Relaxed point defects in TiV2C (Cmcm)

Each is one defect in a periodic cell, named by the atoms that it adds and removes. Nearby atoms may have rearranged, and its site needn't be the most stable one. Unless it was free, the lattice is the bulk crystal's, which may come from another functional.

One C vacancy (C23Ti24V48), relaxed in r2SCAN:
95
Lattice="0 8.7189 6.8469 -9.2043 0 -6.8469 -18.4086 -17.4377 -13.6937" pbc="T T T"
V -24.534 -14.414 -17.506
V -23.008 -16.115 -16.73
C -21.478 -15.37 -15.406
Ti -23.011 -13.532 -15.405
C -26.071 -10.999 -15.39
C -23.011 -11.014 -15.405
V -19.944 -16.107 -14.082
V -24.54 -11.749 -14.081
V -21.469 -11.738 -14.08
V -18.409 -14.41 -13.297
V -23 -10.053 -13.305
V -19.89 -10.06 -13.289
C -16.868 -15.163 -11.982
Ti -20.008 -12.679 -11.982
Ti -16.809 -12.679 -11.982
C -21.447 -10.827 -11.982
Ti -24.536 -8.274 -11.982
Ti -21.457 -8.293 -11.982
Ti -18.409 -8.16 -11.982
V -19.89 -10.06 -10.675
V -16.927 -10.06 -10.675
V -21.474 -5.693 -10.653
V -15.343 -5.693 -10.653
V -18.409 -5.667 -10.649
V -15.348 -11.738 -9.884
V -19.94 -7.385 -9.878
V -16.877 -7.385 -9.878
V -13.81 -7.396 -9.884
V -18.409 -11.762 -9.834
Ti -18.409 -9.164 -8.551
Ti -15.343 -9.165 -8.558
Ti -12.27 -9.165 -8.559
C -15.339 -6.651 -8.559
C -12.274 -6.651 -8.558
C -18.409 -6.642 -8.553
Ti -19.947 -4.805 -8.559
Ti -16.87 -4.805 -8.559
Ti -13.806 -4.813 -8.559
C -19.95 -2.28 -8.574
C -16.867 -2.28 -8.574
C -13.806 -2.296 -8.559
V -18.409 -3.043 -7.283
V -16.873 -7.388 -7.235
V -13.803 -7.396 -7.234
V -10.736 -7.385 -7.239
V -15.348 -3.019 -7.233
V -12.277 -3.03 -7.234
V -15.33 -5.696 -6.458
V -12.27 -5.693 -6.464
V -9.204 -5.667 -6.468
V -13.817 -1.335 -6.458
V -10.744 -1.327 -6.455
V -16.927 -1.342 -6.442
C -13.793 -6.436 -5.135
C -10.74 -6.407 -5.135
C -7.668 -6.407 -5.135
Ti -13.809 -3.915 -5.135
Ti -10.744 -3.903 -5.135
Ti -7.664 -3.903 -5.135
C -15.37 -2.108 -5.135
C -12.281 -2.07 -5.135
C -9.204 -2.062 -5.135
Ti -15.36 0.425 -5.135
Ti -12.281 0.445 -5.135
Ti -9.204 0.449 -5.135
V -13.817 -1.335 -3.812
V -10.744 -1.327 -3.815
V -7.665 -1.327 -3.815
V -12.283 3.023 -3.812
V -9.204 3.028 -3.82
V -12.277 -3.03 -3.036
V -9.204 -3.025 -3.041
V -6.132 -3.03 -3.036
V -10.74 1.331 -3.035
V -7.669 1.331 -3.035
Ti -9.204 -0.446 -1.719
Ti -6.139 -0.447 -1.712
Ti -3.065 -0.447 -1.711
C -9.204 2.077 -1.718
C -6.135 2.068 -1.712
Ti -10.742 3.914 -1.712
Ti -7.666 3.914 -1.712
C -10.746 6.438 -1.696
V -7.673 1.334 -0.392
V -4.605 1.323 -0.387
V -9.204 5.694 -0.383
V -6.139 3.025 0.383
V -3.078 3.023 0.389
V -7.665 7.392 0.391
C -4.616 2.282 1.712
C -1.541 2.275 1.712
Ti -4.599 4.804 1.712
C -6.127 6.649 1.712
V -4.592 7.384 3.035
V -3.06 5.7 3.81
